Relaxed surfaces of CsScZr2N4 (R-3m)

Miller indices refer to the conventional cell with roughly a = 3.3 Å, c = 36.9 Å. A slab's termination, or an adsorbate's site, needn't be the most stable one. Unless it was free, the lattice is the bulk crystal's, which may come from another functional.

A (0001) slab (2 Cs, 8 N, 2 Sc and 4 Zr atoms), relaxed in r2SCAN with the first 6 atoms held:
16
Lattice="3.3065 0 0 0 5.727 0 0 0 28.667" pbc="T T F"
N 0 0 13.068
N 1.653 2.863 13.068
Sc 1.653 0.954 14.334
Sc 0 3.818 14.334
N 0 1.909 15.599
N 1.653 4.772 15.599
Cs 0 5.602 8.482
N 1.653 0.926 10.65
N 0 3.844 10.704
Zr 0 1.923 11.579
Zr 1.653 4.758 11.675
Zr 1.653 2.878 16.992
Zr 0 5.713 17.088
N 1.653 0.983 18.017
N 0 3.792 17.963
Cs 0 2.034 20.185

A (0 1 -1 11) slab (10 Cs, 40 N, 10 Sc and 20 Zr atoms), relaxed in r2SCAN with the first 26 atoms held:
80
Lattice="3.3065 0 0 0 32.3239 0 0 0 27.2647" pbc="T T F"
N 1.653 7.786 11.659
N 0 23.948 11.659
Zr 0 6.437 11.761
Zr 1.653 22.599 11.761
Cs 0 10.291 12.544
Cs 1.653 26.453 12.544
Zr 0 14.146 13.327
Zr 1.653 30.308 13.327
N 1.653 12.797 13.429
N 0 28.958 13.429
N 1.653 15.86 13.536
N 0 32.022 13.536
Sc 1.653 1.28 13.632
Sc 0 17.442 13.632
N 0 2.862 13.729
N 1.653 19.024 13.729
N 0 5.926 13.835
N 1.653 22.088 13.835
Zr 1.653 4.577 13.938
Zr 0 20.738 13.938
Cs 1.653 8.431 14.721
Cs 0 24.593 14.721
Zr 1.653 12.285 15.503
Zr 0 28.447 15.503
N 0 10.936 15.606
N 1.653 27.098 15.606
Cs 0 14.68 7.785
N 0 0.4 9.14
N 1.653 16.551 9.05
Zr 1.653 1.673 9.231
Cs 1.653 11.628 9.225
N 0 3.322 9.336
Zr 0 17.978 9.289
N 1.653 19.45 9.333
N 0 9.41 9.38
Sc 1.653 4.861 9.471
N 0 6.392 9.514
Sc 0 21.153 9.467
N 1.653 22.504 9.51
N 1.653 25.657 9.507
Zr 1.653 8.109 9.608
Zr 0 24.469 9.63
Cs 0 28.572 9.559
Zr 1.653 15.894 11.118
Zr 0 32.048 11.117
N 0 14.652 11.206
N 1.653 30.764 11.255
N 1.653 1.519 11.357
N 0 17.706 11.353
Sc 0 3.119 11.539
N 1.653 4.675 11.591
Sc 1.653 19.34 11.564
N 0 20.818 11.615
N 0 14.066 15.65
Sc 1.653 15.544 15.7
N 1.653 30.209 15.674
Sc 0 31.766 15.726
N 1.653 1.041 15.908
N 0 17.178 15.912
N 1.653 4.12 16.01
Zr 0 2.836 16.147
Zr 1.653 18.99 16.147
N 0 20.232 16.059
Zr 0 10.415 17.635
Cs 0 6.312 17.705
Zr 1.653 26.775 17.657
N 1.653 9.227 17.758
N 1.653 12.38 17.755
Sc 0 13.731 17.798
N 0 28.493 17.751
Sc 1.653 30.023 17.793
N 1.653 15.434 17.932
N 0 25.474 17.885
N 0 31.562 17.928
Zr 1.653 0.887 18.034
Zr 0 16.907 17.976
Cs 1.653 23.256 18.04
N 0 2.16 18.124
N 1.653 18.334 18.214
Cs 0 20.204 19.479

A (0 1 -1 11) slab (5 Cs, 20 N, 5 Sc and 10 Zr atoms), relaxed in r2SCAN with the first 14 atoms held:
40
Lattice="3.3065 0 0 1.6532 16.162 0 0 0 26.4821" pbc="T T F"
Cs 1.653 15.872 11.761
Zr 3.306 3.564 12.544
N 1.653 2.215 12.647
N 1.653 5.279 12.753
Sc 3.306 6.861 12.85
N 1.653 8.443 12.946
N 1.653 11.506 13.053
Zr 3.306 10.157 13.156
Cs 3.306 14.012 13.938
Zr 1.653 1.704 14.721
N 3.306 0.355 14.824
N 3.306 3.418 14.93
Sc 1.653 5.001 15.027
N 3.306 6.583 15.123
N 1.653 6.007 8.372
Zr 3.306 7.286 8.46
N 1.653 8.917 8.59
Cs 1.653 1.676 8.684
Sc 3.306 10.526 8.721
N 1.653 11.978 8.789
N 1.653 15.095 8.771
Zr 3.306 13.871 8.889
Zr 1.653 5.303 10.326
N 3.306 4.024 10.495
N 3.306 7.106 10.598
Sc 1.653 8.723 10.737
N 3.306 10.249 10.875
N 3.306 13.383 10.941
Zr 1.653 12.061 10.996
Zr 1.653 8.409 15.326
N 3.306 9.66 15.335
Cs 1.653 12.437 16.798
Zr 1.653 16.091 16.858
N 1.653 1.755 17.02
Sc 3.306 3.158 17.042
N 3.306 14.835 17.023
N 1.653 4.859 17.198
Zr 3.306 6.364 17.223
N 1.653 7.762 17.453
Cs 3.306 9.661 18.639

A (01-12) slab (4 Cs, 16 N, 4 Sc and 8 Zr atoms), relaxed in r2SCAN with the first 14 atoms held:
32
Lattice="3.3065 0 0 0 12.4344 0 0 0 29.4027" pbc="T T F"
N 1.653 0.518 12.538
N 0 7.935 12.724
Cs 1.653 5.338 13.287
Sc 0 11.555 13.287
N 0 2.741 13.849
N 1.653 10.158 14.036
Zr 1.653 1.647 14.645
Zr 0 8.589 14.758
N 0 0.078 15.367
N 1.653 7.495 15.554
Cs 0 4.898 16.116
Sc 1.653 11.116 16.116
N 1.653 2.301 16.679
N 0 9.719 16.865
N 0 3.213 8.234
Zr 1.653 2.323 8.965
Cs 0 5.562 9.433
N 0 0.761 9.953
Sc 1.653 12.026 10.64
N 1.653 3.189 10.947
N 0 10.511 11.402
Zr 0 2.139 11.752
Zr 1.653 9.159 12.118
Zr 0 1.077 17.285
Zr 1.653 8.098 17.65
N 1.653 12.16 18.001
N 0 7.047 18.455
Sc 0 10.645 18.763
N 1.653 9.475 19.45
Cs 1.653 4.674 19.97
Zr 0 7.913 20.438
N 1.653 7.024 21.169
